Relaxed structures: amorphous Bi65W35 oxide

A learned potential made each cell by melting and quenching, and DFT then relaxed it at 0 K.

A cell of the glass, with its volume free (Bi22O69W12), relaxed in r2SCAN+rVV10:
103
Lattice="12.13 0 0 0 12.13 0 0 0 12.13" pbc="T T T"
O 0.351 4.16 0.092
O 10.896 6.22 0.108
O 6.598 8.301 0.068
O 4.568 10.492 0.132
O 4.234 1.564 0.266
O 7.465 4.907 0.304
O 10.533 1.945 0.614
W 8.925 5.849 0.603
Bi 5.138 4.282 0.721
Bi 1.788 2.746 0.802
Bi 4.479 8.166 0.768
O 11.347 8.706 1.02
Bi 2.806 11.357 1.004
O 1.193 6.512 1.383
O 9.946 4.499 1.455
W 11.991 5.332 1.494
O 2.453 9.328 1.518
Bi 10.067 10.346 1.693
O 3.285 3.934 1.884
O 8.598 7.018 1.879
O 5.388 5.66 2.49
O 12.049 10.637 2.53
O 6.607 3.343 2.595
O 0.685 4.038 2.613
Bi 0.697 8.565 2.621
O 4.158 11.746 2.686
Bi 8.963 2.832 2.819
O 11.229 6.188 2.994
O 10.24 0.173 3.121
O 1.007 0.89 3.416
Bi 5.831 10.46 3.374
Bi 4.648 1.539 3.675
Bi 2.41 4.782 3.726
W 6.461 4.866 3.744
O 8.348 4.747 3.761
W 11.817 12.028 4.023
O 10.614 3.281 4.221
Bi 9.507 6.919 4.177
O 10.929 8.599 4.252
O 2.885 2.883 4.38
O 7.962 9.747 4.463
O 6.101 0.036 4.575
O 6.673 6.508 4.679
O 8.115 2.12 4.815
O 5.458 4.003 4.952
O 4.926 9.785 5.12
O 0.433 10.645 5.069
O 3.629 0.627 5.346
O 11.355 0.842 5.526
O 0.8 4.228 5.546
W 11.159 4.05 5.721
Bi 1.852 1.734 5.886
O 10.4 5.664 5.865
O 1.299 7.406 5.935
Bi 5.209 7.508 5.957
O 3.338 5.54 6.101
Bi 11.605 9.061 6.193
W 8.316 9.768 6.2
O 9.924 10.647 6.439
W 7.541 2.25 6.504
O 9.32 8.128 6.462
Bi 5.055 11.598 6.504
O 5.83 1.687 6.737
O 6.922 8.46 6.928
O 7.276 11.018 6.929
O 7.577 3.92 7.024
O 10.798 3.034 7.14
W 2.1 6.444 7.234
O 2.732 2.983 7.341
Bi 4.668 4.109 7.28
O 5.73 6.153 7.547
O 8.568 1.289 7.583
Bi 10.686 0.674 7.704
O 2.516 11.413 7.887
Bi 7.972 6.893 8.043
O 0.707 5.799 8.138
O 3.054 7.699 8.091
O 0.659 1.372 8.298
O 3.136 5.078 8.676
Bi 1.64 3.539 9.21
O 0.026 11.08 9.162
W 1.524 12.048 9.194
O 8.847 8.565 9.253
O 2.83 1.559 9.517
O 6.626 7.499 9.706
Bi 4.545 6.581 9.842
O 5.183 0.459 10.023
O 10.11 1.216 9.97
O 5.317 3.276 10.119
Bi 4.481 10.419 10.113
O 6.79 10.281 10.312
W 4.303 1.905 10.619
O 2.473 11.303 10.654
W 7.62 8.791 10.758
O 3.841 8.371 10.872
O 0.657 1.15 11.075
Bi 10.78 8.112 11.096
O 2.871 3.417 11.174
O 8.884 6.878 11.155
W 11.034 0.896 11.448
O 9.13 9.363 11.755
O 4.451 6.114 12.01
O 10.822 11.339 12.072

A cell of the glass, with its volume free (Bi22O69W12), relaxed in r2SCAN+rVV10:
103
Lattice="12.0495 0 0 0 12.0495 0 0 0 12.0495" pbc="T T T"
O 5.322 8.274 0.062
W 0.479 3.021 0.417
Bi 2.085 10.027 0.598
O 6.045 11.968 0.572
Bi 1.881 6.251 0.705
Bi 10.944 7.983 0.745
O 4.508 2.29 0.828
O 4.14 5.492 0.839
O 12.02 9.846 1.205
O 2.038 3.607 1.264
O 6.667 6.508 1.306
O 8.985 3.393 1.646
O 3.187 7.821 1.579
W 7.856 4.899 1.67
W 4.96 7.367 1.746
O 7.591 10.153 1.652
O 10.465 11.878 2.097
O 11.846 2.671 2.199
Bi 3.982 3.9 2.329
W 6.607 11.576 2.31
O 6.45 4.044 2.397
O 9.981 8.873 2.467
O 0.634 7.683 2.592
O 7.457 1.028 2.694
O 1.797 11.221 2.705
O 8.815 5.88 2.803
O 5.475 8.63 2.869
Bi 9.754 1.886 3.042
O 4.913 11.544 3.021
Bi 11.39 10.319 3.22
O 2.019 5.457 3.285
O 4.789 6.155 3.254
Bi 7.972 8.789 3.328
O 3.067 1.818 3.558
W 2.213 0.334 4.02
O 7.127 10.674 4.045
W 1.047 6.769 4.103
Bi 0.729 3.393 4.177
O 0.646 0.959 4.601
O 8.352 2.956 4.73
O 10.756 3.118 4.686
O 11.907 5.448 4.72
Bi 6.277 3.06 4.879
O 9.462 9.562 4.91
O 11.611 7.967 4.971
Bi 9.541 4.929 5.061
Bi 5.14 10.658 5.077
O 2.282 7.455 5.15
O 6.692 5.155 5.323
Bi 5.028 6.416 5.357
O 2.995 11.515 5.365
O 5.692 0.563 5.6
O 3.882 4.434 5.571
W 10.333 8.522 6.132
O 6.448 8.291 6.159
O 1.244 3.662 6.556
O 9.891 6.816 6.716
O 6.837 2.667 7.005
W 2.963 3.743 6.98
Bi 8.918 2.07 7.093
O 3.535 2.095 7.227
O 9.588 4.319 7.194
O 11.353 9.476 7.183
O 8.693 9.048 7.357
O 5.732 10.484 7.517
Bi 5.645 0.906 7.695
W 6.893 9.091 7.726
O 7.792 0.192 7.758
O 3.274 4.74 8.419
W 10.011 5.628 8.569
O 11.437 6.642 8.91
O 6.155 8.053 8.972
O 8.62 6.521 9.205
O 8.734 1.874 9.254
Bi 10.366 9.233 9.423
O 9.984 11.364 9.374
O 7.649 10.164 9.479
Bi 1.68 8.133 9.617
W 8.221 11.948 9.637
O 10.205 4.319 9.748
O 0.3 9.765 9.856
O 6.346 0.26 10.078
O 4.281 1.978 10.144
Bi 2.262 0.572 10.215
O 5.786 5.512 10.179
O 3.094 9.571 10.388
Bi 3.981 4.62 10.649
O 2.65 6.285 10.739
Bi 5.145 10.082 10.755
O 1.533 2.418 11.034
Bi 7.058 6.899 10.955
Bi 9.084 2.871 11.185
O 8.681 0.441 11.354
O 6.735 2.54 11.432
O 3.922 11.86 11.413
W 5.349 1.429 11.53
O 9.912 9.351 11.572
O 1.044 8.074 11.725
O 1.153 11.822 11.845
O 11.08 1.901 11.899
O 8.222 5.129 11.913
O 11.91 4.593 12.029
Bi 10.858 11.582 11.976

A cell of the glass, with its volume free (Bi22O69W12), relaxed in r2SCAN+rVV10:
103
Lattice="11.9298 0 0 0 11.9298 0 0 0 11.9298" pbc="T T T"
O 5.292 0.565 0.035
O 8.273 0.621 0.127
O 2.882 2.017 0.183
O 7.767 8.317 0.715
O 2.483 8.601 0.703
O 10.155 4.639 0.811
O 7.292 3.558 1.077
W 5.662 4.36 1.092
Bi 0.774 10.369 1.179
Bi 11.24 1.581 1.467
Bi 1.765 6.819 1.707
O 1.164 0.611 1.779
O 5.8 5.923 1.898
O 6.78 11.001 2.041
O 4.701 3.329 2.159
Bi 8.646 5.91 2.215
O 0.315 8.269 2.259
O 10.712 11.45 2.332
O 0.561 3.203 2.434
Bi 2.561 2.141 2.648
Bi 8.658 9.88 2.712
O 2.163 10.17 2.821
O 4.217 0.21 2.89
O 9.693 7.577 2.924
Bi 6.604 0.95 3.356
O 4.861 9.36 3.539
O 10.589 1.753 3.635
O 0.459 5.869 3.638
O 9.654 4.644 3.681
W 3.631 10.618 3.695
O 2.697 7.312 3.815
Bi 11.364 7.798 4.149
O 8.297 11.708 4.137
Bi 11.611 3.861 4.246
O 2.666 4.322 4.188
O 7.54 5.966 4.153
W 10.816 11.92 4.322
O 7.612 9.003 4.395
O 10.286 10.051 4.439
O 7.299 3.166 4.636
Bi 6.05 7.606 4.555
O 0.62 11.859 4.568
O 2.786 1.631 4.857
W 2.453 5.923 4.941
W 8.315 4.479 5.226
O 5.608 0.933 5.263
O 3.093 10.695 5.381
Bi 4.434 2.815 5.845
O 10.235 0.314 5.984
O 3.892 6.091 5.993
O 9.647 3.578 6.054
O 9.532 6.311 6.081
Bi 8.445 10.614 6.073
O 1.164 6.005 6.224
Bi 2.003 0.501 6.485
O 6.184 10.526 6.546
O 7.382 5.023 6.723
O 6.752 7.696 6.672
O 2.713 2.566 7.22
O 3.993 0.192 7.262
O 7.759 0.499 7.268
W 8.356 7.066 7.257
W 5.781 0.18 7.399
O 5.826 2.177 7.554
O 9.252 8.571 7.586
Bi 8.049 2.5 7.902
Bi 11.493 5.366 7.854
Bi 2.932 6.488 8.383
O 0.044 7.32 8.455
O 11.2 11.02 8.518
O 3.977 4.575 8.637
O 0.597 1.638 8.735
Bi 5.329 9.096 8.833
O 1.309 4.878 8.928
O 8.278 6.386 8.903
O 3.026 9.067 8.893
O 5.091 6.948 9.038
O 5.907 11.529 9.088
Bi 2.501 3.092 9.29
W 11.247 0.614 9.433
O 9.668 1.506 9.363
Bi 5.952 4.993 9.438
Bi 11.047 8.818 9.526
O 3.45 0.852 9.693
O 10.494 4.836 9.838
O 7.145 2.738 9.899
O 7.373 8.766 9.951
O 2.798 7.039 10.568
O 0.944 9.302 10.59
W 2.782 8.822 10.762
O 4.596 9.378 10.905
O 9.824 7.42 11.008
O 11.551 0.214 11.13
W 8.028 7.522 11.073
O 7.188 5.943 11.295
W 3.567 0.56 11.408
Bi 8.578 2.553 11.381
O 4.903 4.426 11.375
W 11.359 4.794 11.427
O 0.279 3.249 11.454
O 2.609 10.991 11.743
O 0.479 6.178 11.831
Bi 6.829 11.026 11.853

A cell of the glass, with its volume free (Bi22O69W12), relaxed in r2SCAN+rVV10:
103
Lattice="11.8313 0 0 0 11.8313 0 0 0 11.8313" pbc="T T T"
O 0.745 9.376 0.061
Bi 2.678 4.895 0.33
O 2.283 1.497 0.427
O 5.102 0.726 0.522
O 8.282 4.219 0.516
Bi 10.878 10.575 0.572
Bi 5.175 7.856 0.781
O 7.895 7.555 0.887
O 3.181 8.73 0.869
Bi 7.595 2.047 0.959
W 3.854 1.994 1.207
Bi 1.221 7.887 1.543
O 10.661 0.817 1.632
O 10.757 4.107 1.609
O 10.604 7.347 1.649
O 8.057 11.83 1.727
O 5.725 2.804 2.008
W 8.979 7.74 2.247
O 3.215 3.386 2.337
O 8.971 9.555 2.434
O 2.953 6.4 2.524
O 0.191 10.736 2.597
O 3.676 1.003 2.843
O 6.365 9.553 2.888
O 7.945 2.871 3.016
O 1.062 1.732 3.098
W 11.479 0.718 3.214
W 7.543 10.884 3.189
O 5.511 5.279 3.409
O 8.224 6.555 3.447
W 6.212 3.637 3.639
O 6.248 0.186 3.806
Bi 4.312 10.927 3.785
O 10.281 1.816 4.103
Bi 9.607 3.936 4.097
W 3.104 6.358 4.323
O 10.084 8.236 4.319
Bi 2.863 2.487 4.37
Bi 0.354 9.527 4.552
O 5.113 2.793 4.73
O 8.518 10.944 4.736
O 1.672 7.181 4.909
O 2.48 9.957 4.941
O 11.573 11.582 4.943
O 7.41 4.288 4.961
O 4.445 7.366 5.039
O 3.108 4.756 5.085
O 11.822 4.398 5.242
Bi 6.747 6.505 5.166
O 3.722 0.542 5.437
O 7.673 8.55 5.518
O 5.169 10.017 5.694
W 9.481 8.16 6.023
O 9.642 3.309 6.219
O 9.24 6.434 6.328
Bi 10.082 0.846 6.444
O 11.13 8.982 6.555
Bi 3.459 9.159 6.625
Bi 7.043 10.348 6.72
W 11.421 3.801 6.862
O 0.007 2.009 7.019
O 3.245 2.482 7.107
O 5.768 0.596 7.334
W 3.985 0.81 7.277
O 6.478 6.854 7.592
O 8.913 9.062 7.645
O 1.114 4.434 7.739
O 3.136 11.072 7.703
Bi 3.471 4.577 8.075
O 10.426 11.225 8.142
O 10.519 4.766 8.23
Bi 7.175 2.725 8.256
O 5.773 9.359 8.273
O 9.207 1.745 8.359
O 3.993 7.04 8.73
W 10.828 9.362 8.69
O 10.805 7.533 8.761
O 0.737 9.629 8.946
O 5.336 4.028 9.008
Bi 8.913 6.083 9.002
W 5.639 7.645 9.011
O 3.982 1.244 9.207
O 7.979 4.194 9.535
Bi 0.397 5.53 9.699
Bi 9.477 0.478 9.99
O 6.86 1.514 10.046
O 2.522 4.642 9.974
O 6.654 6.679 10.223
Bi 1.653 1.007 10.263
O 10.029 9.672 10.266
Bi 5.258 11.795 10.339
Bi 2.482 9.093 10.572
O 5.076 8.719 10.656
O 2.916 11.162 10.703
O 11.581 0.15 10.845
O 11.764 3.779 10.85
Bi 6.137 4.574 10.949
O 10.024 5.669 10.866
O 9.635 2.251 11.394
O 4.244 3.222 11.715
O 1.402 6.693 11.669
W 10.087 4.014 11.819
O 4.491 5.992 11.814
